Relaxed structures: Pm-3m PrHg(110) on F-43m CdTe(110)

3 cells of PrHg(110) on 2 of CdTe(110), with [1-11] along [001]; the film is strained by −1.5% and −1.5% in the plane and +1.9% along its normal. The learned potential PET-MAD placed the film on the substrate, for up to three pairs of terminations. DFT then relaxed up to 6 Å on each side of the interface, with the rest of the substrate held and the rest of the film rigid, and the same atoms of each slab alone.

The interface (20 Cd, 15 Hg, 15 Pr and 20 Te atoms), relaxed in r2SCAN+rVV10:
70
Lattice="0 6.5269 0 -9.2304 0 0 0 0 50.4" pbc="T T F"
Te -4.618 5.041 7.612
Te -0.002 5.041 7.612
Cd -6.927 3.733 8.418
Cd -2.311 3.733 8.418
Cd -4.616 6.459 10.032
Cd -0.001 6.459 10.032
Te -6.926 1.579 10.16
Te -2.31 1.579 10.16
Cd -6.923 3.264 12.422
Cd -2.308 3.264 12.422
Te -4.615 4.895 12.422
Te 0 4.895 12.422
Cd -4.615 0 14.73
Cd 0 0 14.73
Te -6.923 1.632 14.73
Te -2.308 1.632 14.73
Cd -6.923 3.264 17.038
Cd -2.308 3.264 17.038
Te -4.615 4.895 17.038
Te 0 4.895 17.038
Cd -4.615 0 19.345
Cd 0 0 19.345
Te -6.923 1.632 19.345
Te -2.308 1.632 19.345
Cd -6.923 3.264 21.653
Cd -2.308 3.264 21.653
Te -4.615 4.895 21.653
Te 0 4.895 21.653
Cd -4.615 0 23.96
Cd 0 0 23.96
Te -6.923 1.632 23.96
Te -2.308 1.632 23.96
Cd -2.326 3.36 26.175
Te -9.188 4.861 26.239
Te -4.674 4.916 26.284
Cd -6.906 3.151 26.354
Te -2.371 1.78 28.519
Te -7.097 1.629 28.818
Cd -0.289 5.882 28.828
Cd -4.444 6.218 28.838
Pr -3.654 3.577 30.969
Pr -0.453 1.731 31.071
Pr -6.786 5.866 31.1
Hg -0.686 4.978 31.508
Hg -3.593 0.233 31.553
Hg -6.669 2.679 31.651
Hg -8.26 0.497 33.796
Hg -2.151 2.748 33.922
Hg -5.04 4.729 33.86
Pr -5.17 1.436 34.082
Pr -8.25 3.782 34.089
Pr -2.058 6.021 34.117
Hg -3.645 0.46 36.767
Pr -0.568 1.548 36.767
Hg -6.721 2.635 36.767
Pr -3.645 3.723 36.767
Hg -0.568 4.811 36.767
Pr -6.721 5.899 36.767
Pr -5.178 1.543 39.495
Pr -8.255 3.718 39.495
Pr -2.102 5.894 39.495
Hg -8.253 0.458 39.864
Hg -2.099 2.634 39.864
Hg -5.176 4.809 39.864
Hg -3.645 0.454 42.232
Hg -6.722 2.63 42.232
Hg -0.568 4.805 42.232
Pr -0.571 1.543 42.566
Pr -3.648 3.719 42.566
Pr -6.725 5.894 42.566

The strained slab of Pm-3m PrHg(110) alone (15 Hg and 15 Pr atoms), relaxed in r2SCAN+rVV10:
30
Lattice="0 6.5269 0 -9.2304 0 0 0 0 25.6" pbc="T T F"
Pr -0.584 1.55 7.225
Pr -3.66 3.725 7.225
Pr -6.737 5.901 7.225
Hg -3.66 0.462 7.46
Hg -6.737 2.638 7.46
Hg -0.583 4.813 7.46
Hg -8.274 0.463 9.84
Hg -2.12 2.639 9.84
Hg -5.197 4.815 9.84
Pr -5.197 1.55 10.098
Pr -8.274 3.726 10.098
Pr -2.12 5.902 10.098
Hg -3.662 0.462 12.775
Pr -0.585 1.55 12.775
Hg -6.738 2.638 12.775
Pr -3.662 3.725 12.775
Hg -0.585 4.813 12.775
Pr -6.738 5.901 12.775
Pr -5.195 1.545 15.502
Pr -8.272 3.721 15.502
Pr -2.119 5.896 15.502
Hg -8.27 0.461 15.871
Hg -2.116 2.636 15.871
Hg -5.193 4.812 15.871
Hg -3.662 0.456 18.239
Hg -6.739 2.632 18.239
Hg -0.585 4.808 18.239
Pr -0.588 1.546 18.573
Pr -3.665 3.721 18.573
Pr -6.741 5.897 18.573
